Relaxed structures from a DFT study of these cases:
- perovskite SrTiO3 with 6 Y for Sr and 6 Al for Ti in 8 formula units; one quasi-random cell, stress-free
- perovskite YAlO3; stress-free

They can include metastable forms, forms that only their symmetry keeps from distorting, and reference structures, such as a clean host or a free molecule. Many lattices were held, and may come from another functional. Learned potentials proposed many of the starting structures, and made any amorphous part.

A crystal, started in the perovskite structure (6 Al, 24 O, 2 Sr, 2 Ti and 6 Y atoms), loosely relaxed in PBEsol with the lattice free:
40
Lattice="7.515 0.0813 0.0012 0.0812 7.4921 0.001 0.0012 0.001 7.4715" pbc="T T T"
O 5.199 0.081 1.554
O 3.812 5.284 1.573
O 0.03 1.581 1.68
O 1.672 3.753 1.654
Ti 5.68 1.949 1.845
Ti 5.698 5.697 1.842
Al 1.923 1.905 1.871
Al 1.96 5.622 1.875
O 3.781 2.26 2.234
O 0.076 5.913 2.223
O 2.299 7.508 2.151
O 5.986 3.823 2.31
O 5.865 1.46 3.735
O 1.585 2.058 3.722
O 2.175 5.324 3.73
O 5.239 5.968 3.741
Y 0.278 0.165 3.766
Y 3.862 0.317 3.773
Y 0.267 3.934 3.779
Y 3.982 3.964 3.796
O 3.797 2.211 5.247
O 5.935 3.832 5.164
O 7.578 5.954 5.235
O 2.261 7.51 5.331
Al 1.908 1.904 5.585
Al 5.667 1.95 5.582
Al 1.96 5.627 5.583
Al 5.688 5.708 5.572
O 0.02 1.626 5.738
O 1.735 3.757 5.778
O 5.248 0.075 5.886
O 3.828 5.341 5.892
O 5.38 2.342 7.449
Y 3.505 3.683 7.433
Sr 7.495 3.706 7.405
Y 3.674 7.282 7.405
Sr 7.508 7.477 7.396
O 2.289 1.693 7.465
O 5.925 5.506 7.456
O 1.843 5.863 7.464

A crystal, started in the perovskite structure (Al3SrTiY3O12), relaxed in PBEsol with the lattice free:
{"group": "Pm", "cell": {"a": 7.491, "b": 7.457, "c": 7.535, "beta": 91.11}, "sites": [["Al", "2c", 0.2524, 0.2496, 0.2534], ["Al", "2c", 0.7482, 0.2502, 0.7455], ["Al", "2c", 0.7513, 0.25, 0.2497], ["O", "1a", 0.1989, 0, 0.7069], ["O", "1a", 0.277, 0, 0.3131], ["O", "1a", 0.7078, 0, 0.2183], ["O", "1a", 0.7686, 0, 0.7858], ["O", "1b", 0.2452, 0.5, 0.2065], ["O", "1b", 0.3199, 0.5, 0.7896], ["O", "1b", 0.7159, 0.5, 0.6923], ["O", "1b", 0.7756, 0.5, 0.2844], ["O", "2c", 0.0026, 0.219, 0.2318], ["O", "2c", 0.2159, 0.3078, 0.5009], ["O", "2c", 0.2965, 0.2071, 0.0028], ["O", "2c", 0.5001, 0.2031, 0.7024], ["O", "2c", 0.502, 0.2817, 0.2952], ["O", "2c", 0.7024, 0.2817, 0.9972], ["O", "2c", 0.7891, 0.2063, 0.4981], ["O", "2c", 0.9983, 0.2944, 0.7713], ["Sr", "1a", 0.012, 0, 0.9939], ["Sr", "1b", 0.9795, 0.5, 0.0212], ["Ti", "2c", 0.2483, 0.2508, 0.7508], ["Y", "1a", 0.0106, 0, 0.4653], ["Y", "1a", 0.5309, 0, 0.97], ["Y", "1a", 0.5377, 0, 0.4765], ["Y", "1b", 0.4747, 0.5, 0.5061], ["Y", "1b", 0.4925, 0.5, 0.0425], ["Y", "1b", 0.9709, 0.5, 0.5156]]}

A crystal, started in the perovskite structure (Al3SrTiY3O12), relaxed in r2SCAN+rVV10 with the lattice free:
{"group": "Pm", "cell": {"a": 7.486, "b": 7.46, "c": 7.526, "beta": 90.8}, "sites": [["Al", "2c", 0.2521, 0.2499, 0.2533], ["Al", "2c", 0.7486, 0.2499, 0.7456], ["Al", "2c", 0.751, 0.25, 0.2499], ["O", "1a", 0.2013, 0, 0.7059], ["O", "1a", 0.274, 0, 0.3103], ["O", "1a", 0.7122, 0, 0.22], ["O", "1a", 0.7694, 0, 0.7832], ["O", "1b", 0.2471, 0.5, 0.2083], ["O", "1b", 0.3173, 0.5, 0.7895], ["O", "1b", 0.7164, 0.5, 0.696], ["O", "1b", 0.7703, 0.5, 0.284], ["O", "2c", 0.0021, 0.2234, 0.234], ["O", "2c", 0.2183, 0.3066, 0.5003], ["O", "2c", 0.2945, 0.2079, 0.0034], ["O", "2c", 0.501, 0.2044, 0.7049], ["O", "2c", 0.5017, 0.278, 0.2928], ["O", "2c", 0.7051, 0.2799, 0.9975], ["O", "2c", 0.7864, 0.209, 0.4981], ["O", "2c", 0.9979, 0.2923, 0.7696], ["Sr", "1a", 0.0101, 0, 0.996], ["Sr", "1b", 0.9818, 0.5, 0.0199], ["Ti", "2c", 0.2484, 0.2508, 0.7505], ["Y", "1a", 0.0076, 0, 0.4679], ["Y", "1a", 0.5304, 0, 0.9732], ["Y", "1a", 0.5341, 0, 0.4772], ["Y", "1b", 0.4789, 0.5, 0.5037], ["Y", "1b", 0.4944, 0.5, 0.0397], ["Y", "1b", 0.972, 0.5, 0.5118]]}

A crystal, started in the perovskite structure (Al3SrTiY3O12), relaxed in LDA with the lattice free:
{"group": "Pm", "cell": {"a": 7.43, "b": 7.393, "c": 7.465, "beta": 91.05}, "sites": [["Al", "2c", 0.2522, 0.2494, 0.2535], ["Al", "2c", 0.7484, 0.2505, 0.7455], ["Al", "2c", 0.7512, 0.2498, 0.2493], ["O", "1a", 0.1994, 0, 0.7074], ["O", "1a", 0.276, 0, 0.313], ["O", "1a", 0.7089, 0, 0.2181], ["O", "1a", 0.7699, 0, 0.7842], ["O", "1b", 0.2452, 0.5, 0.2073], ["O", "1b", 0.3206, 0.5, 0.7897], ["O", "1b", 0.7157, 0.5, 0.6931], ["O", "1b", 0.7733, 0.5, 0.2836], ["O", "2c", 0.0023, 0.2201, 0.2322], ["O", "2c", 0.2163, 0.3077, 0.5008], ["O", "2c", 0.2962, 0.2073, 0.0034], ["O", "2c", 0.5004, 0.2028, 0.703], ["O", "2c", 0.5018, 0.2806, 0.2948], ["O", "2c", 0.703, 0.281, 0.997], ["O", "2c", 0.7887, 0.2074, 0.4979], ["O", "2c", 0.9982, 0.2946, 0.771], ["Sr", "1a", 0.0119, 0, 0.9943], ["Sr", "1b", 0.9797, 0.5, 0.0214], ["Ti", "2c", 0.2484, 0.251, 0.7511], ["Y", "1a", 0.01, 0, 0.4668], ["Y", "1a", 0.5307, 0, 0.9694], ["Y", "1a", 0.5374, 0, 0.4763], ["Y", "1b", 0.4752, 0.5, 0.5058], ["Y", "1b", 0.493, 0.5, 0.0428], ["Y", "1b", 0.9709, 0.5, 0.5143]]}
